Relaxed structures: P42/mnm Ti2N(210) on I4/mcm CuAl2(101)

2 cells of Ti2N(210) on 3 of CuAl2(101), with [001] along [010]; the film is strained by +4.3% and −0.9% in the plane and −1.4% along its normal. The learned potential PET-MAD placed the film on the substrate, for up to three pairs of terminations. DFT then relaxed up to 6 Å on each side of the interface, with the rest of the substrate held and the rest of the film rigid, and the same atoms of each slab alone.

The strained slab of P42/mnm Ti2N(210) alone (24 N and 48 Ti atoms), relaxed in r2SCAN+rVV10:
72
Lattice="-3.6867 4.721 0 -7.2248 -9.442 0 0 0 25.6" pbc="T T F"
Ti -0.239 -0.165 6.891
Ti -2.083 2.196 6.891
N -7.305 -7.583 7.033
N -9.148 -5.222 7.033
Ti -4.128 -5.102 6.98
Ti -5.972 -2.742 6.98
Ti -3.243 -0.612 7.343
Ti -5.087 1.748 7.343
Ti -7.132 -5.547 7.52
Ti -8.975 -3.187 7.52
N -5.462 -4.243 8.159
N -7.305 -1.882 8.159
Ti -3.832 -2.971 8.853
Ti -5.675 -0.611 8.854
Ti -7.758 -7.937 9.093
Ti -9.602 -5.576 9.093
N -3.632 -0.916 9.293
N -5.476 1.445 9.293
Ti -4.903 -5.707 9.509
Ti -6.746 -3.346 9.509
Ti -1.617 -1.242 9.698
Ti -3.46 1.119 9.698
N -7.228 -9.423 10.41
N -9.071 -7.063 10.41
Ti -7.455 -5.8 10.985
Ti -9.298 -3.439 10.985
Ti -4.227 -1.381 11.222
Ti -6.071 0.98 11.222
N -5.444 -6.128 11.47
N -7.288 -3.767 11.47
Ti -1.268 0.93 11.717
Ti -3.112 3.29 11.717
Ti -5.318 -4.127 12.015
Ti -7.161 -1.766 12.015
N -3.677 -2.85 12.557
N -5.52 -0.49 12.557
Ti -2.036 -1.575 13.1
Ti -3.879 0.785 13.1
Ti -6.102 -6.644 13.376
Ti -7.945 -4.283 13.376
N -1.878 0.453 13.645
N -3.721 2.814 13.645
Ti -4.943 -1.94 13.895
Ti -6.787 0.421 13.895
Ti -8.971 -6.986 14.146
Ti -10.815 -4.625 14.146
N -7.351 -5.721 14.678
N -9.194 -3.36 14.678
Ti -5.728 -4.453 15.297
Ti -7.572 -2.093 15.297
Ti -2.491 -0.025 15.566
Ti -4.335 2.335 15.566
N -3.74 -4.8 15.837
N -5.583 -2.44 15.837
Ti -6.791 -7.184 15.997
Ti -8.635 -4.824 15.997
Ti -3.538 -2.743 16.218
Ti -5.382 -0.383 16.218
N -1.943 -1.497 16.934
N -3.786 0.864 16.934
Ti -0.275 -0.195 17.469
Ti -2.118 2.166 17.469
Ti -4.192 -5.159 17.894
Ti -6.036 -2.798 17.894
N -7.34 -7.613 18.027
N -9.183 -5.253 18.027
Ti -3.25 -0.618 18.135
Ti -5.093 1.743 18.135
Ti -7.204 -5.609 18.238
Ti -9.048 -3.248 18.238
N -5.737 -4.465 18.735
N -7.58 -2.105 18.735

The interface (42 Al, 21 Cu, 24 N and 48 Ti atoms), relaxed in r2SCAN+rVV10:
135
Lattice="-3.6867 4.721 0 -7.2248 -9.442 0 0 0 38.4" pbc="T T F"
Al -9.953 -5.69 6.881
Al -5.087 -5.69 6.881
Al -3.908 -0.969 6.881
Cu -9.138 -3.355 7.076
Cu -4.272 -3.355 7.076
Cu -3.093 1.366 7.076
Al -7.863 -7.466 7.453
Al -6.683 -2.745 7.453
Al -5.504 1.976 7.453
Al -7.939 -4.984 8.642
Al -6.759 -0.263 8.642
Al -1.893 -0.263 8.642
Cu -10.396 -4.357 8.998
Cu -5.53 -4.357 8.998
Cu -4.351 0.364 8.998
Al -5.524 -6.88 9.356
Al -4.344 -2.159 9.356
Al -3.165 2.562 9.356
Al -8.013 -7.489 10.508
Al -6.834 -2.768 10.508
Al -5.655 1.953 10.508
Cu -6.757 -5.285 10.871
Cu -5.578 -0.564 10.871
Cu -0.712 -0.564 10.871
Al -9.186 -4.609 11.195
Al -4.32 -4.609 11.195
Al -3.141 0.112 11.195
Al -5.53 -6.909 12.381
Al -4.351 -2.188 12.381
Al -3.171 2.533 12.381
Cu -7.963 -6.218 12.721
Cu -6.784 -1.498 12.721
Cu -1.918 -1.498 12.721
Al -6.703 -4.025 13.061
Al -5.524 0.696 13.061
Al -0.658 0.696 13.061
Al -9.245 -4.637 14.134
Al -3.204 0.088 14.199
Al -4.341 -4.634 14.412
Cu -7.96 -2.384 14.636
Cu -3.141 -2.45 14.639
Cu -1.939 2.227 14.604
Al -5.482 -1.704 14.834
Al -6.756 -6.679 14.903
Al -4.435 3.043 14.957
Al -6.755 -4.204 15.78
Al -5.703 0.68 16.159
Cu -9.171 -3.483 16.348
Cu -3.261 1.342 16.427
Al -9.463 -5.875 16.607
Al -0.809 0.755 16.573
Cu -4.525 -3.293 16.73
Al -3.294 -1.085 16.709
Cu -5.183 -5.674 16.831
Al -6.735 -1.951 17.163
Al -4.651 2.967 17.793
Al -6.511 -7.047 18.24
Al -8.08 -4.419 18.296
Cu -4.437 0.455 18.344
Al -6.82 0.513 18.719
Al -4.681 -1.961 18.878
Al -2.018 2.211 19.056
N -7.52 -5.897 19.439
Cu -0.197 -0.004 19.387
N -9.316 -3.515 19.511
Ti -5.809 -4.571 19.82
Ti -7.629 -2.194 19.839
Ti -2.718 -0.342 20.193
Ti -4.566 2.082 20.327
N -3.859 -4.956 20.455
N -5.718 -2.61 20.5
Ti -6.823 -7.265 20.901
Ti -8.712 -4.929 20.876
Ti -5.595 -0.609 21.084
Ti -3.777 -3.009 21.171
N -2.114 -1.69 21.592
N -3.924 0.646 21.569
Ti -2.33 1.923 22.148
Ti -0.49 -0.434 22.181
Ti -4.646 -5.578 22.365
Ti -6.492 -3.221 22.377
N -7.593 -7.878 22.722
N -9.438 -5.523 22.722
Ti -3.338 -0.757 22.936
Ti -5.184 1.588 22.946
Ti -7.465 -5.878 23.272
Ti -9.302 -3.516 23.272
N -5.819 -4.6 23.741
N -7.662 -2.232 23.739
Ti -4.175 -3.308 24.274
Ti -6.014 -0.95 24.265
Ti -1.041 1.035 24.595
Ti -2.885 3.395 24.596
N -4.037 -1.304 24.821
N -5.884 1.056 24.822
Ti -5.212 -6.024 25.11
Ti -7.056 -3.664 25.11
Ti -2.054 -1.65 25.387
Ti -3.897 0.71 25.387
N -0.413 -0.374 25.929
N -2.256 1.987 25.929
Ti -7.84 -6.18 26.472
Ti -9.683 -3.819 26.472
Ti -4.681 -1.807 26.748
Ti -6.524 0.554 26.748
N -5.866 -6.536 27.015
N -7.71 -4.176 27.015
Ti -1.682 0.533 27.26
Ti -3.526 2.894 27.26
Ti -5.72 -4.521 27.524
Ti -7.563 -2.16 27.524
N -4.095 -3.251 28.051
N -5.938 -0.89 28.051
Ti -2.485 -1.993 28.705
Ti -4.328 0.367 28.705
Ti -6.469 -7.005 28.95
Ti -8.312 -4.645 28.95
N -2.324 0.032 29.164
N -4.168 2.392 29.164
Ti -5.376 -2.352 29.376
Ti -7.22 0.008 29.376
Ti -0.301 -0.288 29.614
Ti -2.145 2.072 29.614
N -7.764 -6.116 30.323
N -9.607 -3.756 30.323
Ti -6.073 -4.797 30.845
Ti -7.916 -2.437 30.845
Ti -2.843 -0.376 31.112
Ti -4.686 1.985 31.112
N -4.077 -5.138 31.398
N -5.92 -2.778 31.398
Ti -7.225 -7.596 31.52
Ti -9.068 -5.236 31.52
Ti -3.918 -3.117 31.614
Ti -5.761 -0.756 31.614

The strained slab of P42/mnm Ti2N(210) alone (24 N and 48 Ti atoms), relaxed in r2SCAN+rVV10:
72
Lattice="-3.6867 4.721 0 -7.2248 -9.442 0 0 0 25.6" pbc="T T F"
N -7.579 -5.967 7.003
N -9.423 -3.606 7.003
Ti -6.091 -4.805 7.351
Ti -7.935 -2.445 7.35
N -4.092 -5.143 7.488
N -5.935 -2.783 7.489
Ti -2.751 -0.297 7.484
Ti -4.595 2.063 7.484
Ti -7.394 -7.721 7.679
Ti -9.237 -5.361 7.679
Ti -3.916 -3.105 7.983
Ti -5.76 -0.745 7.983
N -2.272 -1.822 8.659
N -4.116 0.538 8.659
Ti -0.678 -0.578 9.409
Ti -2.521 1.782 9.409
Ti -4.54 -5.495 9.578
Ti -6.384 -3.135 9.578
N -7.675 -7.941 9.718
N -9.518 -5.581 9.718
Ti -3.568 -0.933 10
Ti -5.411 1.427 10
Ti -7.5 -5.904 10.195
Ti -9.343 -3.543 10.195
N -5.865 -4.63 10.892
N -7.709 -2.27 10.892
Ti -4.265 -3.379 11.479
Ti -6.108 -1.018 11.479
Ti -1.041 1.039 11.697
Ti -2.884 3.399 11.697
N -4.097 -1.345 11.954
N -5.94 1.015 11.954
Ti -5.284 -6.077 12.214
Ti -7.127 -3.716 12.214
Ti -2.125 -1.703 12.491
Ti -3.969 0.658 12.491
N -0.484 -0.427 13.033
N -2.328 1.934 13.033
Ti -7.911 -6.233 13.576
Ti -9.755 -3.872 13.576
Ti -4.753 -1.859 13.851
Ti -6.596 0.501 13.851
N -5.938 -6.589 14.119
N -7.781 -4.229 14.119
Ti -1.754 0.481 14.364
Ti -3.597 2.841 14.364
Ti -5.791 -4.573 14.627
Ti -7.634 -2.213 14.627
N -4.167 -3.304 15.154
N -6.01 -0.943 15.154
Ti -2.557 -2.046 15.809
Ti -4.4 0.314 15.809
Ti -6.54 -7.058 16.053
Ti -8.384 -4.698 16.053
N -2.396 -0.021 16.267
N -4.239 2.339 16.267
Ti -5.448 -2.405 16.48
Ti -7.291 -0.044 16.48
Ti -0.373 -0.341 16.718
Ti -2.216 2.019 16.718
N -7.836 -6.169 17.427
N -9.679 -3.809 17.427
Ti -6.145 -4.85 17.948
Ti -7.988 -2.489 17.948
Ti -2.915 -0.429 18.215
Ti -4.758 1.932 18.215
N -4.148 -5.191 18.502
N -5.992 -2.831 18.502
Ti -7.296 -7.649 18.624
Ti -9.14 -5.288 18.624
Ti -3.99 -3.169 18.717
Ti -5.833 -0.809 18.717
